Relaxed crystal structures

Zn3Ti2O7 (Cmc21), relaxed in r2SCAN+rVV10:
{"group": "Cmc2_1", "cell": {"a": 18.053, "b": 5.15, "c": 5.212}, "sites": [["Zn", "4a", 0, 0.244, 0], ["Zn", "8b", 0.1988, 0.2689, 0.0834], ["Ti", "8b", 0.1038, 0.2529, 0.5441], ["O", "4a", 0, 0.1333, 0.5937], ["O", "8b", 0.0778, 0.4269, 0.2086], ["O", "8b", 0.1299, 0.0758, 0.8476], ["O", "8b", 0.2047, 0.3603, 0.4629]]}

Cd3Zr2O7 (Cmc21), relaxed in r2SCAN+rVV10:
{"group": "Cmc2_1", "cell": {"a": 19.705, "b": 5.557, "c": 5.687}, "sites": [["Cd", "4a", 0, 0.2619, 0], ["Cd", "8b", 0.1976, 0.2579, 0.0978], ["Zr", "8b", 0.1016, 0.2478, 0.5473], ["O", "4a", 0, 0.1331, 0.5988], ["O", "8b", 0.0767, 0.4399, 0.2394], ["O", "8b", 0.1261, 0.0662, 0.8576], ["O", "8b", 0.2016, 0.3559, 0.4857]]}

Cd3Ti2O7 (Cmc21), relaxed in r2SCAN+rVV10:
{"group": "Cmc2_1", "cell": {"a": 19.041, "b": 5.349, "c": 5.447}, "sites": [["Cd", "4a", 0, 0.2528, 0], ["Cd", "8b", 0.1928, 0.2505, 0.0847], ["Ti", "8b", 0.1001, 0.2546, 0.5504], ["O", "4a", 0, 0.1589, 0.5595], ["O", "8b", 0.0801, 0.4519, 0.235], ["O", "8b", 0.1183, 0.0538, 0.8313], ["O", "8b", 0.198, 0.3364, 0.4965]]}

Zn3Zr2O7 (Cmc21), relaxed in r2SCAN+rVV10:
{"group": "Cmc2_1", "cell": {"a": 19.006, "b": 5.367, "c": 5.359}, "sites": [["Zn", "4a", 0, 0.254, 0], ["Zn", "8b", 0.2061, 0.2867, 0.06], ["Zr", "8b", 0.1034, 0.2407, 0.5275], ["O", "4a", 0, 0.1118, 0.6276], ["O", "8b", 0.0738, 0.4236, 0.2031], ["O", "8b", 0.1358, 0.0955, 0.8667], ["O", "8b", 0.2063, 0.3631, 0.4305]]}

Hg3Ti2O7 (Cmc21), relaxed in r2SCAN+rVV10:
{"group": "Cmc2_1", "cell": {"a": 19.52, "b": 5.45, "c": 5.441}, "sites": [["Hg", "4a", 0, 0.2376, 0], ["Hg", "8b", 0.1947, 0.2421, 0.0272], ["Ti", "8b", 0.0984, 0.2592, 0.5217], ["O", "4a", 0, 0.1753, 0.5123], ["O", "8b", 0.0824, 0.4538, 0.2027], ["O", "8b", 0.1126, 0.061, 0.805], ["O", "8b", 0.1951, 0.3205, 0.4586]]}
